Relaxed structures from a DFT study of a single Cu adatom at a close-packed step, with Si in every second site of its edge, of Cu(100)

They can include metastable forms and reference structures, such as a clean host or a free molecule. Learned potentials proposed many of the starting structures, and made any amorphous part.

A clean slab (Cu78Si2), relaxed in r2SCAN+rVV10 with the first 40 atoms held:
80
Lattice="10.0709 0 0 1.2589 11.4688 0 0 0 22.9" pbc="T T F"
Cu 1.259 7.6 2
Cu 3.777 7.6 2
Cu 6.294 7.6 2
Cu 8.812 7.6 2
Cu 1.259 10.087 2.391
Cu 3.777 10.087 2.391
Cu 6.294 10.087 2.391
Cu 8.812 10.087 2.391
Cu 2.518 1.105 2.782
Cu 5.035 1.105 2.782
Cu 7.553 1.105 2.782
Cu 10.071 1.105 2.782
Cu 2.518 3.593 3.172
Cu 5.035 3.593 3.172
Cu 7.553 3.593 3.172
Cu 10.071 3.593 3.172
Cu 2.518 6.08 3.563
Cu 5.035 6.08 3.563
Cu 7.553 6.08 3.563
Cu 10.071 6.08 3.563
Cu 2.518 8.567 3.954
Cu 5.035 8.567 3.954
Cu 7.553 8.567 3.954
Cu 10.071 8.567 3.954
Cu 2.518 11.054 4.345
Cu 5.035 11.054 4.345
Cu 7.553 11.054 4.345
Cu 10.071 11.054 4.345
Cu 1.259 2.073 4.736
Cu 3.777 2.073 4.736
Cu 6.294 2.073 4.736
Cu 8.812 2.073 4.736
Cu 1.259 4.56 5.127
Cu 3.777 4.56 5.127
Cu 6.294 4.56 5.127
Cu 8.812 4.56 5.127
Cu 1.259 7.047 5.517
Cu 3.777 7.047 5.517
Cu 6.294 7.047 5.517
Cu 8.812 7.047 5.517
Cu 3.778 9.544 5.923
Cu 8.813 9.544 5.923
Cu 1.258 9.551 5.923
Cu 6.294 9.551 5.923
Cu 2.519 0.537 6.324
Cu 5.035 0.529 6.335
Cu 7.555 0.537 6.324
Cu 10.07 0.529 6.335
Cu 2.519 3.026 6.702
Cu 5.036 3.025 6.7
Cu 7.555 3.026 6.702
Cu 10.071 3.025 6.7
Cu 2.521 5.515 7.089
Cu 5.033 5.516 7.089
Cu 7.557 5.515 7.089
Cu 10.069 5.516 7.089
Cu 2.507 8.005 7.442
Cu 5.045 8.006 7.443
Cu 7.542 8.005 7.442
Cu 10.081 8.006 7.443
Cu 2.522 10.529 7.954
Cu 5.029 10.536 7.955
Cu 7.557 10.529 7.954
Cu 10.065 10.536 7.955
Cu 1.259 1.528 8.232
Cu 3.779 1.546 8.236
Cu 6.295 1.528 8.232
Cu 8.815 1.546 8.236
Cu 1.26 3.987 8.609
Cu 3.778 4.033 8.615
Cu 6.295 3.987 8.609
Cu 8.813 4.033 8.615
Cu 1.259 6.434 8.987
Cu 6.294 6.434 8.987
Cu 3.777 6.545 9.01
Cu 8.812 6.545 9.01
Si 3.777 8.963 9.281
Si 8.812 8.963 9.281
Cu 1.257 8.914 9.367
Cu 6.292 8.914 9.367

A clean slab (Cu78Si2), relaxed in PBEsol with the first 40 atoms held:
80
Lattice="10.08 0 0 1.26 11.4791 0 0 0 22.9206" pbc="T T F"
Cu 1.26 7.607 2.002
Cu 3.78 7.607 2.002
Cu 6.3 7.607 2.002
Cu 8.82 7.607 2.002
Cu 1.26 10.096 2.393
Cu 3.78 10.096 2.393
Cu 6.3 10.096 2.393
Cu 8.82 10.096 2.393
Cu 2.52 1.106 2.784
Cu 5.04 1.106 2.784
Cu 7.56 1.106 2.784
Cu 10.08 1.106 2.784
Cu 2.52 3.596 3.175
Cu 5.04 3.596 3.175
Cu 7.56 3.596 3.175
Cu 10.08 3.596 3.175
Cu 2.52 6.085 3.566
Cu 5.04 6.085 3.566
Cu 7.56 6.085 3.566
Cu 10.08 6.085 3.566
Cu 2.52 8.575 3.958
Cu 5.04 8.575 3.958
Cu 7.56 8.575 3.958
Cu 10.08 8.575 3.958
Cu 2.52 11.064 4.349
Cu 5.04 11.064 4.349
Cu 7.56 11.064 4.349
Cu 10.08 11.064 4.349
Cu 1.26 2.075 4.74
Cu 3.78 2.075 4.74
Cu 6.3 2.075 4.74
Cu 8.82 2.075 4.74
Cu 1.26 4.564 5.131
Cu 3.78 4.564 5.131
Cu 6.3 4.564 5.131
Cu 8.82 4.564 5.131
Cu 1.26 7.053 5.522
Cu 3.78 7.053 5.522
Cu 6.3 7.053 5.522
Cu 8.82 7.053 5.522
Cu 1.26 9.561 5.927
Cu 3.781 9.553 5.928
Cu 6.3 9.561 5.927
Cu 8.821 9.553 5.928
Cu 2.521 0.538 6.329
Cu 5.039 0.531 6.337
Cu 7.561 0.538 6.329
Cu 10.079 0.531 6.337
Cu 2.521 3.03 6.704
Cu 5.04 3.03 6.702
Cu 7.561 3.03 6.704
Cu 10.08 3.03 6.702
Cu 2.523 5.52 7.092
Cu 5.038 5.521 7.091
Cu 7.563 5.52 7.092
Cu 10.078 5.521 7.091
Cu 2.509 8.011 7.443
Cu 5.05 8.013 7.443
Cu 7.549 8.011 7.443
Cu 10.09 8.013 7.443
Cu 2.523 10.541 7.959
Cu 5.035 10.549 7.961
Cu 7.563 10.541 7.959
Cu 10.075 10.549 7.961
Cu 1.26 1.533 8.231
Cu 6.3 1.533 8.231
Cu 3.782 1.55 8.236
Cu 8.822 1.55 8.236
Cu 1.261 3.995 8.609
Cu 3.781 4.038 8.616
Cu 6.301 3.995 8.609
Cu 8.821 4.038 8.616
Cu 1.26 6.446 8.988
Cu 6.3 6.446 8.988
Cu 3.78 6.55 9.01
Cu 8.82 6.55 9.01
Si 3.78 8.968 9.272
Si 8.82 8.968 9.272
Cu 1.258 8.922 9.364
Cu 6.298 8.922 9.364

A clean slab (Cu78Si2), relaxed in RPBE with the first 40 atoms held:
80
Lattice="10.3891 0 0 1.2986 11.8312 0 0 0 23.6236" pbc="T T F"
Cu 1.299 7.84 2.063
Cu 3.896 7.84 2.063
Cu 6.493 7.84 2.063
Cu 9.091 7.84 2.063
Cu 1.299 10.406 2.466
Cu 3.896 10.406 2.466
Cu 6.493 10.406 2.466
Cu 9.091 10.406 2.466
Cu 2.597 1.14 2.87
Cu 5.194 1.14 2.87
Cu 7.792 1.14 2.87
Cu 10.389 1.14 2.87
Cu 2.597 3.706 3.273
Cu 5.194 3.706 3.273
Cu 7.792 3.706 3.273
Cu 10.389 3.706 3.273
Cu 2.597 6.272 3.676
Cu 5.194 6.272 3.676
Cu 7.792 6.272 3.676
Cu 10.389 6.272 3.676
Cu 2.597 8.838 4.079
Cu 5.194 8.838 4.079
Cu 7.792 8.838 4.079
Cu 10.389 8.838 4.079
Cu 2.597 11.403 4.482
Cu 5.194 11.403 4.482
Cu 7.792 11.403 4.482
Cu 10.389 11.403 4.482
Cu 1.299 2.138 4.886
Cu 3.896 2.138 4.886
Cu 6.493 2.138 4.886
Cu 9.091 2.138 4.886
Cu 1.299 4.704 5.289
Cu 3.896 4.704 5.289
Cu 6.493 4.704 5.289
Cu 9.091 4.704 5.289
Cu 1.299 7.27 5.692
Cu 3.896 7.27 5.692
Cu 6.493 7.27 5.692
Cu 9.091 7.27 5.692
Cu 3.897 9.843 6.104
Cu 9.092 9.843 6.104
Cu 1.298 9.851 6.103
Cu 6.493 9.851 6.103
Cu 5.194 0.541 6.534
Cu 10.388 0.541 6.534
Cu 2.599 0.552 6.522
Cu 7.794 0.552 6.522
Cu 2.599 3.124 6.909
Cu 5.194 3.123 6.907
Cu 7.794 3.124 6.909
Cu 10.389 3.123 6.907
Cu 2.601 5.69 7.31
Cu 5.192 5.691 7.31
Cu 7.795 5.69 7.31
Cu 10.386 5.691 7.31
Cu 2.585 8.258 7.671
Cu 5.206 8.259 7.671
Cu 7.779 8.258 7.671
Cu 10.401 8.259 7.671
Cu 2.606 10.861 8.204
Cu 5.185 10.869 8.206
Cu 7.8 10.861 8.204
Cu 10.38 10.869 8.206
Cu 1.299 1.581 8.475
Cu 3.899 1.602 8.482
Cu 6.493 1.581 8.475
Cu 9.093 1.602 8.482
Cu 1.299 4.115 8.869
Cu 6.493 4.115 8.869
Cu 3.896 4.172 8.879
Cu 9.091 4.172 8.879
Cu 1.298 6.635 9.261
Cu 6.493 6.635 9.261
Cu 3.896 6.774 9.288
Cu 9.09 6.774 9.288
Si 3.897 9.246 9.516
Si 9.091 9.246 9.516
Cu 1.296 9.199 9.647
Cu 6.491 9.199 9.647
